Relaxed structures from a DFT study of interstitial H at the metastable form of the coincidence interface of tetragonal MoSi2(110) with O-terminated α-quartz SiO2(0001)

They can include metastable forms and reference structures, such as a clean host or a free molecule. Learned potentials proposed many of the starting structures, and made any amorphous part.

A slab (HMo47O84Si129, net moment 3.6 μB), relaxed in r2SCAN with the first 48 atoms held:
261
Lattice="13.5521 0 0 6.7438 11.755 0 0 0 35.91" pbc="T T F"
Si 11.629 4.915 14.984
Si 16.412 6.561 15.229
Si 6.897 3.696 15.343
Si 12.889 10.057 15.307
Si 10.749 0.169 15.443
Si 2.037 1.526 15.464
O 11.441 3.391 15.498
Si 7.869 8.209 15.552
O 16.243 5.187 16.089
O 13.506 8.804 16.125
O 2.252 0.127 16.235
O 16.265 7.817 16.206
O 7.321 2.45 16.288
O 6.627 4.956 16.338
O 11.479 5.898 16.261
O 17.121 10.687 16.451
O 12.354 11.065 16.483
O 11.217 1.247 16.599
O 8.364 7.029 16.608
O 7.086 9.258 16.568
O 1.825 2.641 16.655
Si 11.406 2.902 17.094
Si 16.162 5.183 17.779
Si 13.852 8.949 17.808
Si 11.579 5.293 17.901
Si 15.999 10.393 17.863
Si 7.041 2.45 17.971
Si 7.023 5.032 18.02
Si 9.335 6.453 18.048
Si 6.999 10.368 17.986
Si 11.564 10.442 18.001
Si 2.583 2.683 18.193
Mo 13.804 3.891 18.23
Mo 16.165 7.792 18.203
Mo 9.335 11.605 18.162
Mo 18.325 11.553 18.248
Mo 4.813 3.811 18.348
Mo 9.316 3.824 18.268
Si 13.864 6.447 18.31
Mo 7.016 7.773 18.266
Mo 11.55 7.816 18.341
Mo 13.792 11.643 18.301
Si 9.194 1.23 18.445
Si 4.851 1.255 18.372
Si 4.839 6.353 18.38
Si 9.421 9.106 18.389
Si 18.327 9.046 18.489
Si 13.203 1.589 18.633
O 3.883 2.497 6.499
O 10.237 9.238 6.722
O 4.847 1.262 6.788
O 8.734 5.089 6.785
O 5.332 7.553 6.796
O 12.908 1.066 6.859
O 15.032 11.205 6.993
O 15.056 5.23 7.103
O 7.735 10.997 7.83
Si 4.484 2.3 7.989
O 8.228 6.043 7.987
O 17.542 9.389 7.968
Si 13.52 0.511 8.24
Si 9.96 9.832 8.201
O 15.642 4.262 8.25
Si 9.051 4.681 8.318
Si 5.045 8.122 8.28
O 9.098 11.272 8.27
O 16.186 9.049 8.381
Si 15.354 10.522 8.403
O 5.634 3.255 8.569
Si 14.589 5.441 8.641
O 10.537 4.723 8.89
O 6.376 8.697 8.985
O 9.104 8.716 9.006
O 11.325 10.264 8.961
O 12.278 0.006 9.148
O 14.402 1.548 9.117
O 8.248 3.499 9.056
O 13.102 5.116 9.102
O 3.601 1.773 9.211
O 14.003 10.099 9.202
O 4.312 7.108 9.308
O 16.297 11.525 9.265
O 15.155 6.665 9.515
Si 6.761 3.431 9.706
Si 7.73 8.614 9.85
Si 11.732 4.974 9.938
Si 2.19 1.687 9.991
Si 12.585 10.153 9.962
Si 17.696 11.651 10.051
Si 16.591 6.887 10.26
O 6.504 4.808 10.511
O 7.721 7.204 10.641
O 6.721 2.171 10.707
O 2.066 3.1 10.77
O 11.421 6.329 10.763
O 12.42 8.806 10.841
O 10.794 1.249 10.924
O 11.859 3.714 10.942
O 7.771 9.834 10.923
O 17.889 10.365 11.033
O 12.562 11.433 10.961
O 2.282 0.479 11.075
O 3.32 5.498 11.05
O 16.436 8.123 11.303
Si 7.166 5.937 11.452
Si 6.375 0.979 11.726
Si 11.922 7.546 11.7
Si 11.227 2.506 11.811
Si 2.563 4.262 11.754
Si 8.367 10.994 11.862
Si 17.18 9.344 12.06
O 8.472 5.297 12.173
O 14.734 4.816 12.39
O 7.762 0.604 12.496
O 6.014 6.389 12.494
O 9.907 3.071 12.575
O 13.176 7.022 12.581
O 10.683 8.016 12.655
O 7.104 11.533 12.725
O 5.237 1.49 12.769
O 3.618 3.657 12.812
O 9.53 10.408 12.839
O 12.353 1.989 12.863
O 16.08 10.186 12.913
O 18.323 8.711 13.034
Si 9.235 4.379 13.247
Si 14.056 5.914 13.349
Si 5.429 7.358 13.64
Si 15.216 11.385 13.56
Si 13.136 0.826 13.657
Si 4.445 2.578 13.665
Si 10.252 9.216 13.651
O 10.439 5.234 13.93
O 15.244 6.667 14.124
O 13.087 5.095 14.349
O 8.138 3.957 14.356
O 11.607 9.699 14.395
O 9.471 0.506 14.526
O 4.319 6.571 14.508
O 14.038 10.762 14.459
O 18.806 11.71 14.536
O 14.227 1.552 14.611
O 3.371 1.828 14.618
O 5.531 3.379 14.558
O 6.722 7.722 14.56
O 9.173 8.721 14.779
Mo 1.444 1.854 20.423
Si 8.218 3.176 20.433
Si 12.691 3.278 20.45
Si 10.448 4.474 20.377
Si 14.955 4.5 20.421
Si 14.997 7.117 20.444
Si 12.705 8.43 20.435
Si 8.194 11.01 20.418
Si 12.712 10.995 20.43
Si 17.194 11.007 20.416
Si 3.674 0.537 20.475
Si 8.177 0.526 20.528
Mo 10.48 1.846 20.514
Mo 5.932 1.862 20.544
Si 3.692 3.201 20.494
Si 5.946 4.453 20.459
Mo 3.681 5.803 20.541
Mo 8.197 5.799 20.473
Mo 12.716 5.815 20.488
Si 5.955 7.087 20.505
Si 10.463 7.104 20.464
Si 8.157 8.383 20.462
Si 17.178 8.394 20.547
Mo 5.942 9.701 20.544
Mo 14.97 9.703 20.537
Si 12.716 0.449 20.597
Mo 10.428 9.721 20.552
Si 4.83 1.222 22.73
Si 9.364 1.229 22.707
Si 13.867 1.231 22.741
Si 2.542 2.522 22.722
Mo 9.334 3.822 22.741
Mo 13.848 3.817 22.721
Si 7.08 5.138 22.726
Si 11.585 5.144 22.715
Si 4.792 6.431 22.742
Si 9.303 6.425 22.701
Si 13.825 6.449 22.707
Mo 11.575 7.753 22.736
Si 9.317 9.055 22.726
Si 13.844 9.062 22.716
Si 18.362 9.052 22.747
Si 16.079 10.351 22.741
Si 7.074 2.525 22.755
Si 11.586 2.525 22.762
Mo 4.809 3.827 22.763
Si 16.099 5.14 22.752
Mo 7.058 7.741 22.773
Mo 16.095 7.743 22.774
Si 7.06 10.342 22.773
Si 11.576 10.354 22.753
Mo 9.293 11.68 22.759
Mo 13.827 11.676 22.763
Mo 18.346 11.666 22.77
Mo 12.713 5.784 24.95
Si 10.473 7.094 24.932
Si 3.674 0.54 24.985
Si 12.709 0.543 25.025
Si 8.23 0.582 24.994
Mo 1.428 1.874 24.994
Mo 5.941 1.869 25.019
Mo 10.487 1.885 25.047
Si 3.687 3.183 25.044
Si 8.217 3.191 25.011
Si 5.908 4.464 25.019
Si 10.458 4.491 25.021
Si 14.959 4.493 25.002
Mo 3.668 5.786 25.011
Mo 8.193 5.784 25.006
Si 14.96 7.134 25.009
Si 8.183 8.362 25.031
Si 12.737 8.42 25.042
Si 17.231 8.401 25.011
Mo 5.932 9.685 25.003
Mo 10.438 9.692 24.991
Mo 14.963 9.718 24.987
Si 8.182 10.995 25.039
Si 12.734 11.01 24.996
Si 17.227 11.007 25.026
Si 12.699 3.195 25.07
Si 5.942 7.076 25.051
Si 4.765 1.166 27.241
Si 13.796 1.389 27.151
Si 2.578 2.324 27.23
Mo 9.36 3.867 27.21
Mo 13.879 3.908 27.209
Si 6.995 5.016 27.22
Si 9.456 6.452 27.192
Si 13.806 6.531 27.204
Mo 11.623 7.778 27.157
Mo 16.043 7.844 27.192
Si 7.037 10.118 27.25
Si 11.572 10.414 27.162
Si 16.057 10.424 27.198
Mo 9.255 11.585 27.221
Mo 13.841 11.702 27.188
Mo 18.378 11.663 27.22
Si 7.101 2.521 27.293
Mo 4.749 3.784 27.268
Si 11.663 5.19 27.316
Si 16.058 5.367 27.261
Si 4.717 6.46 27.308
Mo 7.088 7.622 27.265
Si 9.367 8.997 27.286
Si 18.366 9.008 27.302
Si 9.387 1.24 27.373
Mo 11.555 2.567 27.541
Mo 13.844 9.14 27.927
H 15.261 8.355 28.848
Si 2.5 3.813 28.943
Si 7.091 11.71 28.938
Si 8.154 5.894 29.035
Si 6.013 1.597 29.225
Si 11.14 9.262 29.262
Si 12.905 10.913 29.424

A slab (Mo47O84Si129, net moment 3.6 μB), relaxed in r2SCAN with the first 48 atoms held:
260
Lattice="13.5521 0 0 6.7438 11.755 0 0 0 35.91" pbc="T T F"
Si 11.629 4.915 14.984
Si 16.412 6.561 15.229
Si 6.897 3.696 15.343
Si 12.889 10.057 15.307
Si 10.749 0.169 15.443
Si 2.037 1.526 15.464
O 11.441 3.391 15.498
Si 7.869 8.209 15.552
O 16.243 5.187 16.089
O 13.506 8.804 16.125
O 2.252 0.127 16.235
O 16.265 7.817 16.206
O 7.321 2.45 16.288
O 6.627 4.956 16.338
O 11.479 5.898 16.261
O 17.121 10.687 16.451
O 12.354 11.065 16.483
O 11.217 1.247 16.599
O 8.364 7.029 16.608
O 7.086 9.258 16.568
O 1.825 2.641 16.655
Si 11.406 2.902 17.094
Si 16.162 5.183 17.779
Si 13.852 8.949 17.808
Si 11.579 5.293 17.901
Si 15.999 10.393 17.863
Si 7.041 2.45 17.971
Si 7.023 5.032 18.02
Si 9.335 6.453 18.048
Si 6.999 10.368 17.986
Si 11.564 10.442 18.001
Si 2.583 2.683 18.193
Mo 13.804 3.891 18.23
Mo 16.165 7.792 18.203
Mo 9.335 11.605 18.162
Mo 18.325 11.553 18.248
Mo 4.813 3.811 18.348
Mo 9.316 3.824 18.268
Si 13.864 6.447 18.31
Mo 7.016 7.773 18.266
Mo 11.55 7.816 18.341
Mo 13.792 11.643 18.301
Si 9.194 1.23 18.445
Si 4.851 1.255 18.372
Si 4.839 6.353 18.38
Si 9.421 9.106 18.389
Si 18.327 9.046 18.489
Si 13.203 1.589 18.633
O 3.881 2.5 6.499
O 10.235 9.239 6.722
O 4.845 1.264 6.786
O 8.735 5.082 6.782
O 5.329 7.553 6.795
O 12.908 1.067 6.859
O 15.031 11.205 6.994
O 15.056 5.23 7.103
O 7.734 10.997 7.831
Si 4.483 2.302 7.989
O 8.229 6.041 7.98
O 17.542 9.39 7.969
Si 13.52 0.512 8.24
Si 9.959 9.832 8.201
O 15.641 4.262 8.251
Si 9.051 4.679 8.316
Si 5.044 8.122 8.28
O 9.097 11.272 8.27
O 16.185 9.049 8.382
Si 15.353 10.523 8.403
O 5.635 3.255 8.568
Si 14.588 5.441 8.641
O 10.537 4.724 8.889
O 6.376 8.695 8.983
O 9.104 8.715 9.006
O 11.324 10.264 8.961
O 12.277 0.008 9.148
O 14.402 1.548 9.117
O 8.249 3.498 9.057
O 13.101 5.117 9.102
O 3.601 1.774 9.211
O 14.002 10.099 9.203
O 4.311 7.109 9.308
O 16.296 11.525 9.265
O 15.155 6.665 9.515
Si 6.761 3.431 9.706
Si 7.73 8.614 9.85
Si 11.731 4.973 9.938
Si 2.19 1.686 9.991
Si 12.584 10.152 9.962
Si 17.695 11.65 10.051
Si 16.59 6.887 10.26
O 6.504 4.809 10.51
O 7.721 7.204 10.641
O 6.719 2.171 10.707
O 2.066 3.099 10.771
O 11.42 6.327 10.764
O 12.419 8.805 10.84
O 10.793 1.247 10.927
O 11.858 3.712 10.94
O 7.77 9.834 10.922
O 3.319 5.497 11.05
O 17.889 10.364 11.032
O 12.562 11.432 10.962
O 2.283 0.478 11.074
O 16.436 8.122 11.303
Si 7.166 5.937 11.452
Si 6.375 0.979 11.726
Si 11.921 7.546 11.701
Si 11.226 2.505 11.811
Si 2.563 4.262 11.754
Si 8.366 10.994 11.862
Si 17.18 9.344 12.059
O 8.472 5.297 12.173
O 14.733 4.816 12.39
O 7.762 0.604 12.496
O 6.014 6.388 12.494
O 9.907 3.071 12.575
O 13.176 7.023 12.58
O 10.684 8.015 12.656
O 7.104 11.534 12.725
O 5.236 1.49 12.769
O 3.618 3.657 12.813
O 9.529 10.407 12.838
O 12.354 1.99 12.863
O 16.081 10.187 12.912
O 18.323 8.71 13.034
Si 9.235 4.379 13.247
Si 14.056 5.914 13.349
Si 5.429 7.358 13.639
Si 15.216 11.385 13.56
Si 13.136 0.827 13.657
Si 4.445 2.579 13.665
Si 10.252 9.216 13.651
O 10.439 5.234 13.93
O 15.244 6.667 14.124
O 13.086 5.095 14.349
O 8.138 3.957 14.356
O 11.607 9.699 14.394
O 9.471 0.506 14.526
O 4.319 6.571 14.508
O 14.038 10.761 14.459
O 18.806 11.71 14.535
O 14.227 1.552 14.611
O 3.371 1.828 14.619
O 5.531 3.379 14.558
O 6.722 7.722 14.56
O 9.173 8.722 14.78
Mo 1.444 1.854 20.424
Si 8.218 3.176 20.433
Si 10.449 4.474 20.378
Si 14.954 4.501 20.421
Si 14.996 7.117 20.443
Si 12.706 8.43 20.435
Si 8.194 11.01 20.418
Si 12.713 10.995 20.43
Si 17.194 11.008 20.418
Si 3.674 0.538 20.475
Si 8.177 0.525 20.529
Mo 10.48 1.846 20.514
Mo 5.933 1.862 20.544
Si 3.692 3.201 20.494
Si 12.691 3.278 20.45
Si 5.946 4.453 20.458
Mo 3.68 5.804 20.54
Mo 8.197 5.799 20.473
Mo 12.717 5.815 20.489
Si 5.955 7.088 20.504
Si 10.464 7.104 20.465
Si 8.157 8.384 20.462
Si 17.178 8.394 20.548
Mo 5.942 9.702 20.544
Mo 14.971 9.703 20.54
Si 12.715 0.449 20.599
Mo 10.429 9.722 20.552
Si 4.829 1.223 22.729
Si 9.365 1.229 22.708
Si 13.866 1.231 22.742
Si 2.541 2.522 22.721
Mo 9.336 3.822 22.742
Mo 13.847 3.819 22.722
Si 7.08 5.139 22.724
Si 11.586 5.146 22.721
Si 16.098 5.139 22.749
Si 4.794 6.431 22.738
Si 9.304 6.425 22.7
Si 13.825 6.45 22.709
Mo 11.575 7.753 22.737
Si 9.318 9.055 22.725
Si 13.844 9.064 22.721
Si 18.361 9.053 22.748
Si 16.08 10.352 22.744
Si 7.075 2.525 22.754
Si 11.586 2.525 22.763
Mo 4.81 3.826 22.76
Mo 7.058 7.742 22.77
Mo 16.095 7.743 22.776
Si 7.06 10.344 22.77
Si 11.576 10.354 22.753
Mo 9.294 11.68 22.758
Mo 13.827 11.676 22.765
Mo 18.345 11.666 22.772
Si 10.472 7.093 24.927
Si 3.673 0.541 24.985
Si 12.708 0.542 25.029
Si 8.233 0.584 24.995
Mo 1.427 1.875 24.993
Mo 5.94 1.873 25.017
Mo 10.487 1.884 25.049
Si 3.686 3.184 25.041
Si 8.217 3.191 25.01
Si 5.91 4.463 25.014
Si 10.459 4.493 25.023
Si 14.958 4.496 25.003
Mo 3.672 5.779 24.999
Mo 8.194 5.785 25.005
Mo 12.715 5.792 24.959
Si 5.94 7.078 25.045
Si 14.959 7.135 25.015
Si 8.183 8.364 25.029
Si 12.741 8.425 25.049
Si 17.223 8.399 25.009
Mo 5.934 9.688 24.999
Mo 10.438 9.691 24.991
Mo 14.963 9.722 24.993
Si 8.181 10.997 25.035
Si 12.73 11.014 24.992
Si 17.221 11.004 25.046
Si 12.704 3.199 25.069
Si 4.764 1.167 27.243
Si 13.797 1.395 27.153
Si 2.578 2.329 27.225
Mo 9.358 3.861 27.209
Mo 13.881 3.911 27.212
Si 7 5.014 27.217
Si 16.06 5.368 27.24
Si 9.45 6.446 27.196
Mo 11.612 7.773 27.157
Mo 16.066 7.848 27.164
Si 7.04 10.117 27.242
Si 11.567 10.427 27.171
Mo 9.248 11.589 27.219
Mo 13.835 11.704 27.174
Mo 18.38 11.661 27.234
Si 7.095 2.524 27.293
Mo 4.747 3.789 27.266
Si 11.667 5.194 27.322
Si 4.725 6.457 27.289
Si 13.828 6.55 27.264
Mo 7.085 7.62 27.256
Si 9.368 9.004 27.289
Si 18.367 9.004 27.272
Si 16.052 10.391 27.262
Si 9.38 1.225 27.379
Mo 11.546 2.568 27.518
Mo 13.791 9.16 27.852
Si 2.509 3.822 28.934
Si 7.087 11.707 28.936
Si 8.149 5.891 29.038
Si 6.026 1.555 29.218
Si 11.235 9.249 29.26
Si 13.012 10.864 29.487
